Relaxed point defects in Li4Ta3NbO12 (R3)

Each is one defect in a periodic cell, named by the atoms that it adds and removes. Nearby atoms may have rearranged, and its site needn't be the most stable one. Unless it was free, the lattice is the bulk crystal's, which may come from another functional.

O in place of one Nb atom (Li16Nb3O49Ta12, charge -2, atomic moments summing to 0.9 μB), loosely relaxed in r2SCAN:
80
Lattice="-10.2727 0 0 -5.1364 -8.8964 0 -5.1364 -2.9655 9.2128" pbc="T T T"
O -12.186 -8.854 0.608
O -7.011 -8.834 0.62
O -14.406 -7.309 0.64
O -9.286 -7.245 0.588
O -11.937 -6.113 0.632
O -6.778 -6.129 0.649
O -9.63 -4.411 0.613
O -11.874 -2.826 0.567
O -9.4 -1.664 0.621
O -6.851 -2.885 0.697
O -4.203 -1.567 0.665
O -4.356 -4.516 0.777
Ta -7.693 -1.539 1.536
Ta -2.635 -1.49 1.524
Ta -10.282 -5.952 1.557
Ta -5.1 -5.939 1.589
Li -5.141 -2.985 1.6
Li -12.855 -7.439 2.223
Li -10.294 -2.983 2.244
Li -7.65 -7.399 2.275
O -13.728 -9.076 2.942
O -8.598 -9.097 2.948
O -10.924 -7.377 2.902
O -8.728 -5.774 2.926
O -11.204 -4.669 2.908
O -3.201 -2.927 2.884
O -11.24 -1.366 2.894
O -6.152 -1.327 2.908
O -5.798 -7.383 3.005
O -13.833 -5.84 3.012
O -6.093 -4.706 2.972
O -8.405 -2.896 2.975
Ta -15.383 -8.976 3.827
Ta -10.286 -8.923 3.833
Ta -12.855 -4.436 3.86
Ta -7.725 -4.442 3.874
Li -2.586 -1.495 4.447
Li -10.267 -5.927 4.55
Li -5.192 -5.947 4.49
Li -7.754 -1.466 4.555
O -11.939 -3.095 5.103
O -9.639 -10.329 5.215
O -17.01 -8.784 5.178
O -11.833 -8.695 5.223
O -14.509 -7.558 5.249
O -9.352 -7.631 5.174
O -14.417 -4.294 5.214
O -9.293 -4.295 5.236
O -6.807 -3.163 5.231
O -14.758 -10.208 5.268
O -7.127 -5.874 5.298
O -12.148 -5.838 5.273
Ta -7.706 -7.515 6.118
Ta -12.903 -7.373 6.13
Ta -10.356 -3.002 6.198
Ta -5.149 -2.98 6.161
Li -10.188 -9.004 6.776
Li -15.335 -8.897 6.801
Li -7.784 -4.412 6.818
Li -12.827 -4.466 6.91
O -10.895 -7.305 7.447
O -11.156 -10.581 7.506
O -16.325 -10.412 7.488
O -8.37 -8.832 7.515
O -16.472 -7.225 7.493
O -8.866 -6.187 7.474
O -13.728 -6.135 7.533
O -5.808 -4.392 7.503
O -11.085 -4.09 7.469
O -13.849 -2.814 7.495
O -8.683 -2.746 7.473
O -13.334 -8.741 7.551
O -10.184 -6.236 7.861
Nb -17.948 -10.409 8.474
Nb -12.812 -10.396 8.502
Nb -15.427 -5.924 8.487
Li -10.363 -3.234 9.055
Li -20.53 -11.847 9.211
Li -12.769 -7.416 9.201
Li -7.792 -7.404 9.198

O in place of one Nb atom (Li16Nb3O49Ta12, charge -4, atomic moments summing to 0.9 μB), loosely relaxed in r2SCAN:
80
Lattice="-10.2727 0 0 -5.1364 -8.8964 0 -5.1364 -2.9655 9.2128" pbc="T T T"
Li -5.134 -0.124 0.084
O -7.008 -8.842 0.648
O -14.423 -7.313 0.618
O -9.304 -7.294 0.638
O -6.799 -6.158 0.614
O -11.917 -6.126 0.641
O -11.835 -2.819 0.619
O -9.385 -1.658 0.617
O -12.179 -8.807 0.651
O -4.424 -4.499 0.701
O -9.622 -4.413 0.653
O -6.802 -2.808 0.703
O -4.161 -1.578 0.746
Ta -7.711 -1.501 1.538
Ta -10.284 -5.942 1.589
Ta -5.096 -5.919 1.561
Li -5.146 -2.964 1.646
Ta -2.564 -1.477 1.581
Li -12.844 -7.491 2.259
Li -7.667 -7.433 2.261
Li -10.271 -2.941 2.28
O -10.902 -7.374 2.923
O -5.802 -7.39 2.94
O -8.674 -5.787 2.875
O -11.182 -4.671 2.938
O -6.034 -4.649 2.877
O -8.35 -2.895 2.942
O -6.106 -1.314 2.888
O -13.769 -9.115 2.972
O -8.573 -9.082 2.99
O -13.831 -5.842 2.974
O -3.177 -2.946 2.956
O -11.264 -1.383 3.002
Ta -7.678 -4.46 3.833
Ta -15.431 -8.874 3.927
Ta -10.275 -8.936 3.873
Ta -12.842 -4.469 3.884
Li -15.369 -6.016 4.548
Li -7.761 -1.493 4.461
Li -12.772 -1.473 4.553
Li -10.276 -5.915 4.673
O -11.882 -8.805 5.116
O -6.997 -5.917 5.097
O -9.22 -4.253 5.101
O -9.611 -10.338 5.242
O -9.396 -7.597 5.223
O -12.185 -5.914 5.223
O -14.404 -4.314 5.238
O -6.762 -3.171 5.201
O -14.751 -10.42 5.252
O -16.956 -8.785 5.257
O -14.521 -7.685 5.26
O -11.902 -3.252 5.269
Ta -12.731 -7.47 6.23
Ta -7.761 -7.324 6.19
Ta -10.229 -3.013 6.225
Ta -5.151 -2.978 6.189
Li -15.453 -8.894 6.733
Li -13.009 -4.486 6.807
Li -10.231 -8.892 6.912
Li -7.681 -4.444 6.987
O -10.49 -5.039 7.098
O -8.36 -6.103 7.426
O -11.221 -10.61 7.502
O -16.329 -10.522 7.485
O -13.624 -8.959 7.475
O -8.367 -8.842 7.51
O -11.4 -7.571 7.467
O -16.334 -7.317 7.488
O -13.755 -6.15 7.493
O -5.761 -4.406 7.516
O -13.841 -2.805 7.506
O -8.751 -2.901 7.588
O -11.281 -4.176 7.737
Nb -17.958 -10.342 8.472
Nb -12.868 -10.346 8.502
Nb -15.393 -6.012 8.481
Li -8.023 -7.027 9.034
Li -12.308 -7.324 9.076
Li -15.41 -2.989 9.198

Li in place of one O atom (Li17Nb4O47Ta12, charge +1), loosely relaxed in r2SCAN:
80
Lattice="-10.2727 0 0 -5.1364 -8.8964 0 -5.1364 -2.9655 9.2128" pbc="T T T"
O -11.921 -6.128 0.535
O -4.356 -4.537 0.529
O -12.188 -8.849 0.646
O -7.045 -8.826 0.62
O -14.418 -7.33 0.617
O -9.27 -7.243 0.569
O -6.759 -6.094 0.57
O -9.619 -4.376 0.574
O -11.885 -2.786 0.6
O -6.78 -2.792 0.625
O -9.393 -1.664 0.621
O -4.234 -1.563 0.607
Ta -10.291 -5.91 1.462
Ta -5.139 -5.985 1.553
Ta -2.52 -1.451 1.608
Ta -7.782 -1.425 1.608
Li -12.833 -7.413 2.212
Li -7.744 -7.398 2.209
Li -10.272 -2.966 2.199
Li -5.161 -2.925 2.718
O -13.787 -9.087 2.927
O -8.638 -9.07 2.916
O -5.821 -7.358 2.893
O -10.919 -7.338 2.869
O -13.848 -5.785 2.917
O -8.732 -5.76 2.865
O -11.209 -4.65 2.851
O -6.071 -4.648 2.88
O -8.373 -2.922 2.929
O -3.212 -2.903 2.929
O -11.281 -1.317 2.915
O -6.174 -1.291 2.945
Ta -12.838 -4.465 3.843
Ta -7.713 -4.475 3.841
Ta -10.284 -8.852 3.856
Ta -15.443 -8.845 3.911
Li -10.298 -5.893 4.118
Li -12.822 -10.346 4.526
Li -5.134 -5.904 4.554
Li -2.58 -1.483 4.601
O -14.742 -10.317 5.213
O -9.643 -10.326 5.179
O -16.968 -8.75 5.224
O -11.833 -8.713 5.219
O -14.491 -7.589 5.19
O -9.405 -7.537 5.214
O -12.113 -5.862 5.212
O -7.041 -5.881 5.182
O -9.337 -4.415 5.232
O -14.416 -4.272 5.181
O -11.92 -3.217 5.247
O -6.808 -3.163 5.169
Ta -10.242 -2.964 6.121
Ta -5.173 -2.946 6.134
Ta -12.834 -7.408 6.186
Ta -7.723 -7.368 6.184
Li -10.234 -5.993 6.245
Li -12.963 -4.429 6.706
Li -15.442 -8.897 6.884
Li -10.29 -8.853 6.865
Li -7.768 -4.492 6.915
O -8.351 -8.908 7.441
O -8.688 -2.813 7.448
O -16.328 -10.762 7.535
O -11.172 -10.563 7.482
O -13.489 -8.809 7.51
O -16.428 -7.271 7.513
O -11.306 -7.115 7.479
O -8.642 -6.199 7.477
O -13.791 -6.073 7.453
O -5.846 -4.369 7.489
O -13.883 -2.87 7.487
Nb -18.025 -10.427 8.43
Nb -12.837 -10.395 8.43
Nb -15.428 -5.892 8.424
Nb -10.273 -5.934 8.818
Li -17.911 -7.42 9.079
Li -12.869 -7.42 9.135
Li -15.439 -11.751 9.196
Li -5.156 -2.973 9.152

Li in place of one O atom (Li17Nb4O47Ta12, charge +3), loosely relaxed in r2SCAN:
80
Lattice="-10.2727 0 0 -5.1364 -8.8964 0 -5.1364 -2.9655 9.2128" pbc="T T T"
Li -7.662 -4.497 0.114
O -7.063 -9.026 0.581
O -12.173 -8.874 0.596
O -14.414 -7.323 0.59
O -9.294 -7.25 0.59
O -11.963 -6.156 0.599
O -6.782 -6.206 0.63
O -4.468 -4.464 0.567
O -9.762 -4.333 0.6
O -6.682 -2.813 0.598
O -4.042 -1.751 0.622
O -9.399 -1.726 0.603
Ta -5.079 -5.987 1.548
Ta -10.334 -5.948 1.538
Ta -7.714 -1.486 1.542
Ta -2.715 -1.234 1.935
Li -12.85 -7.434 2.2
Li -7.673 -7.223 2.216
Li -5.125 -3.007 2.178
Li -10.179 -3.003 2.408
O -8.731 -5.736 2.835
O -6.039 -4.67 2.842
O -13.76 -9.125 2.894
O -5.78 -7.398 2.906
O -10.95 -7.349 2.924
O -13.843 -5.796 2.902
O -11.215 -4.638 2.875
O -8.307 -2.898 2.897
O -3.186 -2.916 2.879
O -11.256 -1.378 2.877
O -6.086 -1.304 2.855
O -8.635 -8.85 2.987
Ta -7.671 -4.472 3.77
Ta -15.391 -8.905 3.867
Ta -10.412 -8.869 3.935
Ta -12.842 -4.467 3.857
Li -10.242 -5.912 4.518
Li -5.134 -5.942 4.501
Li -7.755 -1.577 4.525
Li -17.952 -10.416 5.078
O -7.062 -5.904 5.146
O -14.764 -10.351 5.202
O -9.648 -10.347 5.199
O -11.899 -8.824 5.195
O -16.956 -8.734 5.233
O -14.482 -7.626 5.197
O -12.166 -5.928 5.155
O -14.41 -4.3 5.193
O -9.236 -4.303 5.162
O -11.9 -3.243 5.238
O -6.783 -3.217 5.18
O -9.394 -7.621 5.264
Ta -12.825 -7.423 6.108
Ta -7.716 -7.404 6.143
Ta -5.157 -2.981 6.147
Ta -10.221 -3.006 6.151
Li -7.67 -4.507 6.407
Li -15.452 -8.909 6.849
Li -12.749 -4.384 6.778
Li -10.221 -8.938 6.923
O -13.64 -6.06 7.418
O -16.317 -10.615 7.477
O -11.194 -10.601 7.5
O -8.326 -8.859 7.497
O -13.516 -8.805 7.519
O -11.256 -7.306 7.469
O -8.539 -6.065 7.533
O -10.877 -4.409 7.532
O -13.856 -2.867 7.473
O -8.658 -2.879 7.507
O -16.426 -7.225 7.56
O -5.911 -4.44 7.567
Nb -15.225 -5.944 8.337
Nb -17.972 -10.45 8.431
Nb -12.847 -10.325 8.441
Nb -10.285 -5.99 8.442
Li -7.834 -4.316 8.476
Li -7.809 -7.645 8.999
Li -10.284 -2.982 9.157
Li -5.178 -3 9.21

Li in place of one O atom (Li17Nb4O47Ta12, charge +2, atomic moments summing to 0.6 μB), loosely relaxed in r2SCAN:
80
Lattice="-10.2727 0 0 -5.1364 -8.8964 0 -5.1364 -2.9655 9.2128" pbc="T T T"
Li -10.29 -8.798 0.028
O -11.919 -6.141 0.536
O -12.193 -8.862 0.63
O -7.055 -8.824 0.613
O -14.422 -7.305 0.619
O -9.261 -7.239 0.573
O -6.745 -6.087 0.564
O -4.312 -4.511 0.624
O -9.622 -4.374 0.566
O -11.877 -2.782 0.596
O -6.752 -2.801 0.611
O -9.382 -1.667 0.614
O -4.236 -1.603 0.586
Ta -10.288 -5.903 1.46
Ta -5.154 -6.011 1.6
Ta -2.552 -1.459 1.584
Ta -7.764 -1.442 1.6
Li -12.823 -7.405 2.214
Li -7.777 -7.402 2.204
Li -10.278 -2.964 2.191
O -11.212 -4.649 2.847
Li -5.159 -2.931 2.784
O -13.796 -9.078 2.9
O -8.646 -9.078 2.902
O -5.847 -7.361 2.892
O -10.917 -7.336 2.865
O -13.854 -5.792 2.944
O -8.738 -5.757 2.871
O -6.079 -4.656 2.893
O -8.373 -2.921 2.923
O -3.203 -2.902 2.931
O -11.286 -1.312 2.908
O -6.181 -1.289 2.947
Ta -10.286 -8.847 3.849
Ta -12.834 -4.46 3.841
Ta -7.725 -4.469 3.846
Ta -15.447 -8.863 3.869
Li -10.298 -5.888 4.1
Li -12.794 -10.342 4.512
Li -5.137 -5.884 4.592
Li -2.59 -1.487 4.588
O -14.711 -10.314 5.18
O -9.647 -10.319 5.179
O -16.961 -8.754 5.226
O -11.834 -8.7 5.218
O -14.499 -7.592 5.179
O -9.393 -7.538 5.207
O -12.107 -5.859 5.221
O -7.055 -5.88 5.194
O -9.346 -4.398 5.249
O -14.41 -4.259 5.187
O -6.812 -3.161 5.171
O -11.905 -3.211 5.251
Ta -10.225 -2.902 6.103
Ta -5.18 -2.938 6.131
Ta -12.866 -7.401 6.156
Ta -7.707 -7.389 6.169
Li -10.23 -6.022 6.198
Li -13.008 -4.423 6.692
Li -10.291 -8.871 6.845
Li -15.435 -8.862 6.908
Li -7.758 -4.49 6.91
O -13.792 -6.081 7.447
O -16.325 -10.765 7.527
O -11.182 -10.555 7.477
O -8.351 -8.898 7.457
O -13.476 -8.807 7.502
O -16.444 -7.255 7.515
O -11.282 -7.102 7.481
O -8.681 -6.184 7.472
O -5.844 -4.361 7.489
O -13.889 -2.858 7.493
O -8.716 -2.832 7.477
Nb -18.027 -10.426 8.435
Nb -12.837 -10.393 8.433
Nb -15.428 -5.879 8.427
Nb -10.235 -6.061 8.818
Li -17.869 -7.432 9.104
Li -12.882 -7.417 9.14
Li -5.16 -2.973 9.153

Li in place of one Ta atom (Li17Nb4O48Ta11, charge -4), loosely relaxed in r2SCAN:
80
Lattice="-10.2727 0 0 -5.1364 -8.8964 0 -5.1364 -2.9655 9.2128" pbc="T T T"
Li -10.271 -8.854 0.026
Li -12.808 -4.47 0.025
Li -7.746 -4.469 0.017
O -12.156 -8.877 0.604
O -6.992 -8.886 0.61
O -9.187 -7.368 0.571
O -14.47 -7.286 0.604
O -12.055 -6.154 0.566
O -6.782 -6.087 0.603
O -4.476 -4.409 0.61
O -9.576 -4.279 0.567
O -11.886 -2.829 0.601
O -6.723 -2.814 0.601
O -4.215 -1.67 0.607
O -9.351 -1.62 0.607
Li -10.272 -5.931 1.54
Ta -5.145 -5.959 1.556
Ta -7.726 -1.466 1.555
Ta -2.546 -1.472 1.552
Li -12.678 -7.263 2.16
Li -7.922 -7.348 2.165
Li -10.22 -3.187 2.168
Li -5.134 -2.964 2.273
O -13.762 -9.074 2.896
O -8.615 -9.114 2.905
O -5.806 -7.374 2.906
O -13.858 -5.781 2.909
O -6.03 -4.638 2.909
O -8.351 -2.901 2.911
O -3.24 -2.898 2.916
O -6.144 -1.361 2.914
O -11.254 -1.345 2.901
O -10.965 -7.428 2.964
O -8.64 -5.78 2.968
O -11.225 -4.593 2.968
Ta -15.411 -8.902 3.841
Ta -10.297 -8.882 3.841
Ta -7.709 -4.474 3.839
Ta -12.822 -4.442 3.839
Li -10.275 -5.927 4.131
Li -5.111 -5.861 4.565
Li -7.656 -1.543 4.565
Li -2.645 -1.496 4.558
O -14.759 -10.33 5.193
O -9.637 -10.326 5.245
O -11.851 -8.768 5.233
O -16.981 -8.741 5.184
O -14.491 -7.616 5.189
O -9.347 -7.604 5.178
O -12.178 -5.896 5.186
O -7.029 -5.879 5.233
O -14.39 -4.286 5.247
O -9.29 -4.29 5.18
O -6.786 -3.189 5.246
O -11.941 -3.144 5.233
Ta -12.836 -7.397 6.144
Ta -7.723 -7.415 6.147
Ta -10.269 -2.983 6.146
Ta -5.137 -2.966 6.258
Li -10.301 -8.988 6.803
Li -15.407 -8.896 6.836
Li -12.912 -4.381 6.805
Li -7.612 -4.423 6.801
O -8.402 -8.832 7.445
O -13.726 -6.109 7.443
O -8.699 -2.858 7.447
O -16.282 -10.566 7.479
O -11.183 -10.588 7.535
O -13.521 -8.813 7.486
O -16.426 -7.308 7.48
O -11.26 -7.277 7.494
O -8.62 -6.115 7.489
O -10.941 -4.4 7.499
O -5.788 -4.394 7.535
O -13.851 -2.822 7.54
Nb -12.97 -10.369 8.509
Nb -17.904 -10.277 8.509
Nb -15.363 -6.049 8.512
Nb -10.276 -5.936 8.457
Li -5.132 -2.963 9.048

Li in place of one Nb atom (Li17Nb3O48Ta12, charge -4), relaxed in r2SCAN:
80
Lattice="-10.2727 0 0 -5.1364 -8.8964 0 -5.1364 -2.9655 9.2128" pbc="T T T"
Li -5.139 -8.895 0.006
O -12.187 -8.832 0.625
O -7.023 -8.836 0.622
O -14.416 -7.292 0.616
O -9.305 -7.276 0.603
O -11.922 -6.095 0.605
O -6.796 -6.141 0.619
O -9.589 -4.414 0.612
O -11.832 -2.813 0.613
O -9.379 -1.66 0.619
O -4.454 -4.459 0.668
O -6.768 -2.805 0.671
O -4.183 -1.626 0.669
Ta -5.113 -5.914 1.546
Ta -7.704 -1.506 1.543
Ta -2.593 -1.472 1.546
Ta -10.277 -5.934 1.551
Li -5.142 -2.962 1.812
Li -7.633 -7.42 2.246
Li -12.879 -7.469 2.25
Li -10.298 -2.903 2.254
O -8.605 -9.076 2.94
O -10.915 -7.365 2.903
O -13.834 -5.803 2.94
O -8.702 -5.774 2.897
O -11.196 -4.649 2.895
O -6.067 -4.643 2.889
O -8.379 -2.909 2.943
O -3.222 -2.929 2.895
O -6.125 -1.323 2.896
O -13.762 -9.109 2.952
O -5.776 -7.364 2.953
O -11.283 -1.325 2.956
Ta -10.278 -8.919 3.859
Ta -12.853 -4.432 3.857
Ta -7.691 -4.446 3.855
Ta -15.411 -8.898 3.95
Li -7.642 -10.318 4.512
Li -15.385 -6.011 4.512
Li -10.274 -5.932 4.545
Li -7.787 -1.456 4.506
O -14.762 -10.33 5.244
O -9.615 -10.339 5.205
O -11.851 -8.763 5.155
O -16.972 -8.74 5.246
O -14.493 -7.624 5.248
O -9.383 -7.603 5.191
O -12.169 -5.864 5.189
O -7.022 -5.878 5.157
O -14.423 -4.291 5.197
O -9.267 -4.323 5.186
O -6.78 -3.155 5.199
O -11.939 -3.147 5.155
Ta -12.728 -7.398 6.207
Ta -7.775 -7.319 6.201
Ta -10.315 -3.072 6.206
Ta -5.141 -2.968 6.168
Li -15.409 -8.896 6.725
Li -10.284 -8.826 6.933
Li -12.774 -4.467 6.929
Li -7.751 -4.491 6.938
O -11.183 -10.572 7.496
O -16.32 -10.521 7.493
O -13.557 -8.871 7.499
O -8.387 -8.865 7.491
O -11.377 -7.366 7.482
O -16.36 -7.3 7.498
O -8.486 -6.167 7.474
O -13.762 -6.091 7.482
O -5.793 -4.392 7.503
O -10.96 -4.267 7.474
O -13.836 -2.824 7.497
O -8.671 -2.832 7.487
Nb -17.956 -10.361 8.449
Li -10.272 -5.927 8.394
Nb -12.871 -10.364 8.452
Nb -15.404 -5.97 8.456
Li -12.573 -7.348 9.081
Li -7.891 -7.218 9.069
Li -10.345 -3.219 9.079

Ta in place of one O atom (Li16Nb4O47Ta13, charge +1), loosely relaxed in r2SCAN:
80
Lattice="-10.2727 0 0 -5.1364 -8.8964 0 -5.1364 -2.9655 9.2128" pbc="T T T"
O -9.301 -7.298 0.534
O -12.19 -8.853 0.58
O -14.391 -7.274 0.584
O -11.932 -6.141 0.567
O -6.765 -6.145 0.615
O -4.461 -4.405 0.583
O -6.708 -2.816 0.605
O -9.357 -1.668 0.605
O -4.142 -1.607 0.581
O -6.95 -8.891 0.741
O -9.654 -4.396 0.67
Ta -10.293 -6.01 1.526
Ta -5.114 -5.942 1.522
Ta -7.708 -1.448 1.561
Ta -2.57 -1.524 2.074
Li -12.857 -7.41 2.177
Li -7.656 -7.405 2.181
Li -5.16 -2.991 2.236
Li -10.181 -3.075 2.393
O -8.684 -5.82 2.82
O -6.022 -4.66 2.85
O -8.335 -2.922 2.847
O -13.752 -9.098 2.896
O -8.679 -8.962 2.887
O -5.776 -7.395 2.893
O -10.957 -7.341 2.9
O -13.849 -5.836 2.902
O -11.197 -4.676 2.878
O -3.285 -3.037 2.93
O -6.129 -1.306 2.878
O -11.175 -1.45 2.999
Ta -7.694 -4.484 3.708
Ta -10.366 -8.864 3.915
Ta -15.356 -8.846 3.901
Ta -12.791 -4.617 3.92
Li -10.262 -5.952 4.536
Li -5.144 -5.921 4.524
Li -7.708 -1.486 4.598
Li -17.953 -10.399 5.026
O -7.077 -5.862 5.149
O -9.28 -4.287 5.065
O -6.77 -3.17 5.085
O -14.759 -10.324 5.225
O -9.61 -10.319 5.17
O -16.993 -8.717 5.19
O -11.843 -8.734 5.204
O -14.522 -7.609 5.193
O -9.363 -7.591 5.241
O -12.154 -5.934 5.186
O -14.413 -4.324 5.196
O -11.942 -3.215 5.194
Ta -7.684 -7.389 6.144
Ta -10.263 -2.999 6.108
Ta -5.142 -2.975 6.079
Li -7.756 -4.365 6.24
Ta -12.932 -7.437 6.291
Li -10.285 -8.894 6.825
Li -12.865 -4.453 6.835
Li -15.393 -8.932 6.923
O -16.334 -10.602 7.447
O -13.746 -6.083 7.424
O -5.937 -4.346 7.399
O -8.696 -2.991 7.383
O -11.138 -10.576 7.456
O -13.49 -8.857 7.477
O -8.374 -8.818 7.484
O -16.456 -7.273 7.535
O -11.246 -7.275 7.49
O -10.939 -4.406 7.478
O -13.86 -2.832 7.466
O -8.521 -5.965 7.558
Nb -17.985 -10.387 8.402
Nb -12.749 -10.506 8.5
Nb -10.363 -5.933 8.485
Nb -15.447 -5.975 8.584
Ta -7.52 -4.439 8.668
Li -7.76 -7.511 9.107
Li -20.411 -11.831 9.183
Li -12.89 -7.507 9.202
Li -10.326 -2.97 9.178

Ta in place of one O atom (Li16Nb4O47Ta13, charge +3), relaxed in r2SCAN:
80
Lattice="-10.2727 0 0 -5.1364 -8.8964 0 -5.1364 -2.9655 9.2128" pbc="T T T"
Li -10.311 -8.775 0.034
O -9.272 -7.244 0.548
O -11.931 -6.122 0.524
O -12.18 -8.867 0.585
O -7.027 -8.828 0.616
O -14.42 -7.323 0.609
O -6.754 -6.114 0.574
O -4.351 -4.552 0.57
O -9.633 -4.362 0.556
O -11.909 -2.777 0.57
O -6.83 -2.833 0.644
O -9.402 -1.648 0.609
O -4.25 -1.519 0.694
Ta -10.287 -5.909 1.421
Ta -5.17 -5.997 1.596
Ta -2.51 -1.455 1.611
Ta -7.784 -1.398 1.586
Li -12.811 -7.374 2.248
Li -7.733 -7.395 2.249
Li -10.254 -2.993 2.243
Li -5.153 -2.922 2.715
O -10.887 -7.335 2.839
O -8.696 -5.733 2.801
O -13.755 -9.037 2.876
O -5.798 -7.387 2.897
O -13.834 -5.795 2.945
O -11.201 -4.668 2.854
O -6.049 -4.652 2.878
O -8.354 -2.892 2.921
O -3.212 -2.916 2.906
O -11.262 -1.345 2.899
O -6.16 -1.277 2.915
O -8.603 -9.077 2.955
Ta -10.291 -8.861 3.834
Ta -12.834 -4.438 3.819
Ta -7.707 -4.447 3.809
Ta -15.394 -8.917 3.872
Li -10.177 -5.93 3.956
Li -5.12 -5.905 4.544
Li -7.662 -1.495 4.522
Li -2.615 -1.475 4.564
O -14.675 -10.362 5.102
O -9.652 -10.282 5.196
O -16.957 -8.795 5.204
O -11.845 -8.683 5.182
O -14.527 -7.607 5.187
O -9.39 -7.42 5.206
O -7.041 -5.89 5.165
O -9.339 -4.432 5.186
O -14.392 -4.271 5.183
O -11.936 -3.17 5.213
O -6.799 -3.182 5.17
O -12.051 -5.856 5.318
Ta -7.61 -7.426 6.13
Ta -5.158 -2.94 6.113
Ta -12.946 -7.521 6.217
Ta -10.338 -2.845 6.184
Ta -10.323 -5.787 6.399
Li -13.037 -4.413 6.734
Li -7.659 -4.409 6.828
Li -10.29 -8.92 6.889
Li -15.461 -8.89 6.999
O -8.354 -8.866 7.435
O -13.796 -6.103 7.45
O -8.66 -6.117 7.444
O -16.32 -10.678 7.534
O -11.184 -10.564 7.469
O -13.525 -8.84 7.511
O -16.449 -7.249 7.495
O -11.282 -7.217 7.472
O -5.814 -4.35 7.48
O -13.883 -2.835 7.477
O -8.707 -2.829 7.457
Nb -15.419 -5.861 8.442
Nb -12.821 -10.459 8.457
Nb -18.096 -10.387 8.467
Nb -10.268 -5.925 8.974
Li -17.915 -7.418 9.104
Li -5.153 -2.97 9.134
Li -12.883 -7.452 9.207

Ta in place of one O atom (Li16Nb4O47Ta13, charge +5), loosely relaxed in r2SCAN:
80
Lattice="-10.2727 0 0 -5.1364 -8.8964 0 -5.1364 -2.9655 9.2128" pbc="T T T"
Li -10.328 -8.727 0.09
O -9.249 -7.228 0.541
O -11.908 -6.136 0.483
O -6.74 -6.103 0.536
O -9.6 -4.365 0.537
O -12.196 -8.876 0.602
O -7.017 -8.823 0.601
O -14.418 -7.32 0.599
O -4.343 -4.524 0.558
O -11.896 -2.766 0.567
O -6.786 -2.809 0.609
O -9.395 -1.652 0.613
O -4.223 -1.465 0.603
Ta -10.284 -5.892 1.398
Ta -5.15 -5.992 1.548
Ta -7.781 -1.416 1.61
Ta -2.482 -1.44 1.621
Li -12.804 -7.373 2.249
Li -7.781 -7.372 2.241
Li -10.25 -2.989 2.24
O -10.879 -7.327 2.84
O -8.737 -5.721 2.847
O -11.232 -4.647 2.807
O -8.619 -9.071 2.935
O -13.774 -9.049 2.884
O -5.845 -7.349 2.865
O -13.845 -5.773 2.929
O -6.06 -4.639 2.858
O -8.371 -2.906 2.943
Li -5.156 -2.928 2.933
O -3.226 -2.891 2.884
O -11.254 -1.33 2.889
O -6.17 -1.292 2.916
Ta -10.306 -8.869 3.813
Ta -15.433 -8.832 3.818
Ta -7.665 -4.471 3.795
Ta -12.85 -4.406 3.795
Li -10.289 -5.845 3.867
Li -5.118 -5.861 4.533
Li -7.652 -1.478 4.518
Li -7.752 -10.368 4.607
O -14.678 -10.274 5.141
O -14.544 -7.551 5.136
O -9.686 -10.302 5.168
O -16.939 -8.8 5.19
O -11.853 -8.634 5.17
O -7.091 -5.886 5.182
O -14.395 -4.248 5.154
O -11.89 -3.184 5.215
O -6.83 -3.196 5.17
O -9.38 -7.488 5.285
O -12.017 -5.829 5.32
O -9.484 -4.474 5.351
Ta -5.18 -2.946 6.114
Ta -10.262 -2.749 6.113
Ta -13.018 -7.544 6.215
Ta -7.518 -7.45 6.2
Ta -10.304 -6.038 6.277
Li -13.064 -4.419 6.702
Li -10.26 -8.977 6.909
Li -7.686 -4.463 6.878
Li -15.469 -8.939 7.226
O -8.325 -8.911 7.414
O -13.78 -6.1 7.424
O -8.71 -2.842 7.433
O -16.31 -10.741 7.533
O -11.185 -10.573 7.462
O -13.533 -8.856 7.487
O -16.402 -7.268 7.52
O -11.265 -7.226 7.471
O -8.664 -6.21 7.471
O -5.823 -4.365 7.473
O -13.893 -2.858 7.468
Nb -12.806 -10.479 8.464
Nb -18.087 -10.43 8.455
Nb -15.385 -5.827 8.463
Nb -10.213 -5.889 8.989
Li -17.891 -7.421 9.136
Li -5.145 -2.966 9.132
Li -12.849 -7.437 9.191
